Relaxed structures from a DFT study of an N dangling bond (backed by two Si) near the interface of Si2N2O on Si(001)

They can include metastable forms and reference structures, such as a clean host or a free molecule. Learned potentials proposed many of the starting structures, and made any amorphous part.

A reaction's end (H10N50O25Si161), relaxed in HSE06:
246
Lattice="11.5491 0 0 0 11.5491 0 -0.0578 0.2343 28.0609" pbc="T T T"
O 7.362 7.52 0.126
N 11.33 0.242 0.166
N 3.507 3.332 0.378
Si 9.511 3.917 0.728
Si 6.551 11.512 0.68
Si 1.381 0.343 0.895
Si 5.884 7.645 0.867
Si 1.357 7.771 0.924
Si 9.707 0.114 0.978
Si 5.097 3.694 0.964
Si 10.475 7.813 1.024
Si 2.079 4.026 1.144
Si 1.892 9.816 2.046
Si 5.82 1.811 2.14
Si 9.628 5.87 2.099
Si 5.96 9.662 2.098
Si 5.587 5.722 2.198
Si 9.535 2.068 2.257
Si 9.757 9.693 2.259
Si 1.675 2.091 2.417
Si 1.924 5.983 2.374
Si 3.897 9.768 3.38
Si 3.806 1.917 3.498
Si 7.646 5.818 3.457
Si 7.637 1.996 3.607
Si 11.478 5.778 3.609
Si 7.784 9.627 3.572
Si 0.092 9.756 3.623
Si 3.828 5.937 3.7
Si 11.365 2.046 3.751
Si 3.827 0.048 4.895
Si 3.837 3.885 4.873
Si 7.677 3.944 4.908
Si 7.686 7.711 4.915
Si 11.535 7.771 4.92
Si 3.867 7.907 4.919
Si 7.703 11.585 4.918
Si 11.515 0.08 5.021
Si 11.481 3.95 5.058
Si 1.927 0.074 6.304
Si 5.76 0.064 6.26
Si 1.934 3.897 6.276
Si 5.746 3.939 6.254
Si 9.547 3.939 6.346
Si 1.926 7.791 6.275
Si 5.771 7.807 6.301
Si 9.607 7.753 6.301
Si 9.582 11.597 6.341
Si 5.765 2.011 7.613
Si 1.944 5.83 7.613
Si 5.739 5.845 7.638
Si 1.927 1.999 7.657
Si 9.585 1.997 7.671
Si 9.591 5.845 7.694
Si 1.901 9.701 7.661
Si 5.766 9.727 7.666
Si 9.581 9.678 7.689
Si -0.015 2.001 9
Si 3.852 2.023 8.998
Si 7.66 2.006 9.017
Si 0.017 5.801 8.983
Si 3.827 5.818 9.015
Si 7.653 5.834 9.029
Si -0.015 9.692 9.024
Si 3.834 9.717 9.021
Si 7.662 9.722 9.056
Si 0.012 7.722 10.321
Si 3.831 7.755 10.33
Si -0.012 0.093 10.367
Si 3.842 0.126 10.369
Si 7.664 0.118 10.41
Si 0.001 3.899 10.399
Si 3.822 3.905 10.418
Si 7.666 3.902 10.414
Si 7.648 7.765 10.358
Si 9.62 7.726 11.631
Si 9.619 0.104 11.728
Si 1.919 0.161 11.725
Si 5.725 7.725 11.706
Si 1.925 7.756 11.691
Si 5.732 0.126 11.775
Si 1.9 3.896 11.816
Si 5.739 3.88 11.792
Si 9.618 3.891 11.763
Si 9.633 9.65 12.944
Si 1.916 9.736 12.952
Si 5.701 9.673 12.987
Si 5.752 5.816 13.111
Si 1.93 5.87 13.112
Si 9.583 5.86 13.053
Si 9.663 1.979 13.177
Si 1.896 1.993 13.262
Si 5.726 2.008 13.255
Si 7.676 9.538 14.201
Si 3.781 9.689 14.341
Si 0.008 9.816 14.274
Si 11.501 5.99 14.383
Si 7.739 1.938 14.526
Si 3.858 5.798 14.506
Si 7.684 5.78 14.458
Si -0.027 2.033 14.69
Si 3.796 1.98 14.709
Si 7.664 11.361 15.588
Si 7.605 7.746 15.728
Si 3.783 7.796 15.725
Si -0.017 7.991 15.667
Si 0.006 4.188 15.841
Si 7.828 3.897 15.89
Si 3.804 11.431 15.908
Si 11.447 11.48 15.933
Si 3.813 4.001 16.08
Si 9.559 8.212 16.911
Si 5.854 10.674 16.89
Si 1.858 7.856 17.084
Si 5.661 8.161 17.064
Si 5.909 3.673 17.216
Si 9.375 11.101 17.153
Si 9.74 4.425 17.306
Si 1.802 4.637 17.321
Si 1.835 11.09 17.255
O 9.311 0.981 17.995
N 1.692 6.294 18.028
N 1.913 9.434 17.979
N 9.109 9.581 18.044
N 6.116 2.182 18.218
H 10.069 3.342 18.253
O 5.346 7.245 18.431
O 1.499 3.486 18.471
Si 9.775 6.579 18.47
N 1.94 0.641 18.601
N 6.327 4.678 18.627
Si 6.167 0.491 18.71
N 8.271 7.154 19.108
Si 1.742 2.193 19.406
Si 5.527 5.965 19.436
Si 8.871 1.434 19.472
Si 6.669 3.231 19.474
Si 8.311 8.853 19.476
N 11.03 7.033 19.648
N 4.871 11.213 19.594
Si 3.325 0.331 19.701
Si 1.126 6.544 19.683
Si 1.67 9.445 19.683
N 7.503 0.48 19.866
N 3.382 2.039 19.941
N 8.277 3.001 19.927
H 7.929 6.684 19.94
O 6.829 9.393 19.928
N 4.136 5.111 19.997
O 0.096 9.643 20.03
N 2.117 7.899 20.334
O 10.143 1.146 20.433
Si 4.136 3.391 20.639
N 2.538 10.617 20.607
Si 10.856 8.395 20.718
Si 5.527 10.025 20.745
O 5.72 3.039 20.786
N 1.365 5.295 20.775
N 0.838 2.467 20.927
O 6.254 6.478 20.864
N 9.243 8.81 20.936
Si 3.022 5.453 21.238
N 4.732 8.614 21.431
Si 7.495 0.36 21.585
Si 10.877 2.04 21.572
Si 8.495 3.269 21.628
O 10.101 3.48 21.74
Si 1.359 3.884 21.782
Si 3.086 8.127 21.796
N 3.079 3.856 21.864
H 7.837 4.504 22.027
N 6.034 11.15 21.987
Si 5.904 7.489 22.127
O -0.03 8.178 22.187
Si 2.423 10.761 22.283
N 8.714 11.003 22.334
N 8.059 1.801 22.466
N 3.088 6.573 22.498
Si 8.693 9.319 22.472
H 6.211 4.322 22.588
N 7.181 8.505 22.739
O 1.089 11.439 22.835
O 3.618 11.683 22.763
H 5.581 4.272 22.959
N 2.569 9.235 22.982
Si 5.137 0.288 23.247
N 10.768 1.424 23.203
Si 9.148 0.739 23.398
N 5.172 1.99 23.419
H 6.054 2.477 23.422
N 0.812 4.27 23.431
N 5.363 6.543 23.552
H 6.814 8.829 23.633
Si 11.087 8.075 23.745
Si 0.826 1.096 23.886
O 7.924 6.076 23.89
N 10.516 6.501 23.945
N 9.738 9.147 23.906
N 2.206 2.144 23.957
Si 3.774 6.011 24.004
Si 3.877 2.606 24.306
N 3.513 4.331 24.427
Si 11.31 5.103 24.418
Si 2.177 9.347 24.64
Si 1.903 3.702 24.667
Si 6.515 6.045 24.665
Si 9.197 5.95 24.837
N 5.425 11.339 24.847
N 0.86 8.213 24.85
H 1.751 10.685 24.927
N 8.535 11.595 24.899
N 9.866 4.362 25.02
H 5.221 10.407 25.178
O 6.529 4.556 25.306
Si 9.224 10.064 25.273
O 0.577 0.737 25.45
N 3.181 6.796 25.422
O 3.427 9.303 25.747
O 6.455 7.188 25.82
N 0.67 5.527 25.866
Si 1.491 6.988 25.883
N 4.13 2.087 25.974
Si 5.431 0.995 26.068
N 6.873 1.985 26.134
O 8.125 9.221 26.133
N 9.802 1.757 26.323
N 1.654 3.259 26.335
O 8.921 6.7 26.255
O 10.433 10.516 26.267
Si 8.265 1.005 26.366
Si 10.987 0.5 26.539
Si 9.766 3.449 26.453
Si 6.882 3.647 26.624
Si 7.733 7.746 26.637
Si 3.526 7.955 26.663
Si 2.949 2.444 27.154
Si 0.805 4.424 27.255
N 8.383 3.893 27.381
N 1.965 7.676 27.402
O 5.458 11.702 27.471
O 5.804 4.212 27.641
N 10.797 3.992 27.7
O 4.693 8.022 27.746
H 10.018 8.182 27.671
O 2.403 1.028 27.795
N 8.147 0.315 28.004
